Relaxed crystal structures

Ga2Te3 (Cc), relaxed in r2SCAN+rVV10:
{"group": "Cc", "cell": {"a": 7.231, "b": 12.634, "c": 7.21, "beta": 108.83}, "sites": [["Ga", "4a", 0, 0.0866, 0], ["Ga", "4a", 0.0283, 0.2497, 0.5032], ["Te", "4a", 0.1275, 0.4176, 0.3581], ["Te", "4a", 0.1384, 0.2637, 0.8915], ["Te", "4a", 0.1697, 0.0772, 0.3873]]}
